Relaxed crystal structures

CaF2 (Pnma), relaxed in PBE:
{"group": "Pnma", "cell": {"a": 6.008, "b": 3.647, "c": 7.078}, "sites": [["Ca", "4c", 0.252, 0.25, 0.1042], ["F", "4c", 0.3592, 0.25, 0.4213], ["F", "4c", -0.0138, 0.25, 0.6594]]}

CaF2 (P63/mmc), relaxed in PBE:
{"group": "P6_3/mmc", "cell": {"a": 3.868, "c": 5.984}, "sites": [["Ca", "2c", "1/3", "2/3", 0.25], ["F", "2a", 0, 0, 0], ["F", "2d", "1/3", "2/3", 0.75]]}

CaF2 (P-62m), relaxed in PBE:
{"group": "P-62m", "cell": {"a": 6.084, "c": 3.554}, "sites": [["Ca", "1b", 0, 0, 0.5], ["Ca", "2c", "1/3", "2/3", 0], ["F", "3f", 0.2589, 0, 0], ["F", "3g", 0.5903, 0, 0.5]]}

CaF2 (P4/nmm), relaxed in PBE:
{"group": "P4/nmm", "origin": 2, "cell": {"a": 3.707, "c": 5.844}, "sites": [["Ca", "2c", 0.25, 0.25, 0.2353], ["F", "2a", 0.75, 0.25, 0], ["F", "2c", 0.25, 0.25, 0.6217]]}

CaF2 (I4/mmm), relaxed in PBE:
{"group": "I4/mmm", "cell": {"a": 3.242, "c": 7.074}, "sites": [["Ca", "2a", 0, 0, 0], ["F", "4e", 0, 0, 0.3392]]}

CaF2 (Fddd), relaxed in PBE:
{"group": "Fddd", "origin": 1, "cell": {"a": 10.615, "b": 3.411, "c": 9.381}, "sites": [["Ca", "8a", 0, 0, 0], ["F", "16e", 0.3591, 0, 0]]}
